Relaxed structures: CuCrSnSe4

In CuCrSnSe4, a fraction x of the Cu atoms was replaced by Ag. Every composition used one cell of 14 atoms with 2 of these sites, and the atoms and the lattice relaxed.

CuCrSnSe4 (Imma), spin-polarized, relaxed in GAM (VASP):
{"group": "Imma", "cell": {"a": 7.813, "b": 7.908, "c": 11.026}, "sites": [["Cr", "4d", 0.25, 0.25, 0.75], ["Cu", "4e", 0, 0.25, 0.3673], ["Se", "8h", 0, 0.0234, 0.7518], ["Se", "8i", 0.2469, 0.25, 0.9889], ["Sn", "4a", 0, 0, 0]]}

CuAgCr2Sn2Se8 (Imm2), spin-polarized, relaxed in PBEsol (GPAW):
{"group": "Imm2", "cell": {"a": 7.504, "b": 7.717, "c": 10.77}, "sites": [["Ag", "2b", 0, 0.5, 0.1404], ["Cr", "4c", 0.2492, 0.5, 0.7487], ["Cu", "2a", 0, 0, 0.8668], ["Se", "4c", 0.2453, 0, 0.0131], ["Se", "4c", 0.2488, 0, 0.4797], ["Se", "4d", 0, 0.2137, 0.2522], ["Se", "4d", 0, 0.2732, 0.7515], ["Sn", "4d", 0, 0.25, 0.5012]]}

CuAgCr2Sn2Se8 (Imm2), spin-polarized, relaxed in GAM (VASP):
{"group": "Imm2", "cell": {"a": 7.911, "b": 8.034, "c": 11.165}, "sites": [["Ag", "2a", 0, 0, 0.6376], ["Cr", "4c", 0.2492, 0.5, 0.7496], ["Cu", "2b", 0, 0.5, 0.3678], ["Se", "4c", 0.2384, 0.5, 0.9833], ["Se", "4c", 0.2448, 0, 0.0101], ["Se", "4d", 0, 0.2263, 0.2468], ["Se", "4d", 0, 0.2862, 0.7564], ["Sn", "4d", 0, 0.2506, 0.0011]]}

AgCrSnSe4 (Imma), spin-polarized, relaxed in r2SCAN (VASP):
{"group": "Imma", "cell": {"a": 7.692, "b": 7.921, "c": 10.968}, "sites": [["Ag", "4e", 0, 0.25, 0.3591], ["Cr", "4d", 0.25, 0.25, 0.75], ["Se", "8h", 0, 0.0343, 0.755], ["Se", "8i", 0.2421, 0.25, 0.9842], ["Sn", "4a", 0, 0, 0]]}

AgCrSnSe4 (Imma), spin-polarized, relaxed in PBEsol (GPAW):
{"group": "Imma", "cell": {"a": 7.563, "b": 7.838, "c": 10.892}, "sites": [["Ag", "4e", 0, 0.25, 0.1404], ["Cr", "4d", 0.25, 0.25, 0.75], ["Se", "8h", 0, 0.0358, 0.747], ["Se", "8i", 0.2469, 0.25, 0.5194], ["Sn", "4b", 0, 0, 0.5]]}

AgCrSnSe4 (Imma), spin-polarized, relaxed in GAM (VASP):
{"group": "Imma", "cell": {"a": 8.012, "b": 8.139, "c": 11.297}, "sites": [["Ag", "4e", 0, 0.25, 0.3631], ["Cr", "4d", 0.25, 0.25, 0.75], ["Se", "8h", 0, 0.0358, 0.7576], ["Se", "8i", 0.2363, 0.25, 0.9842], ["Sn", "4a", 0, 0, 0]]}
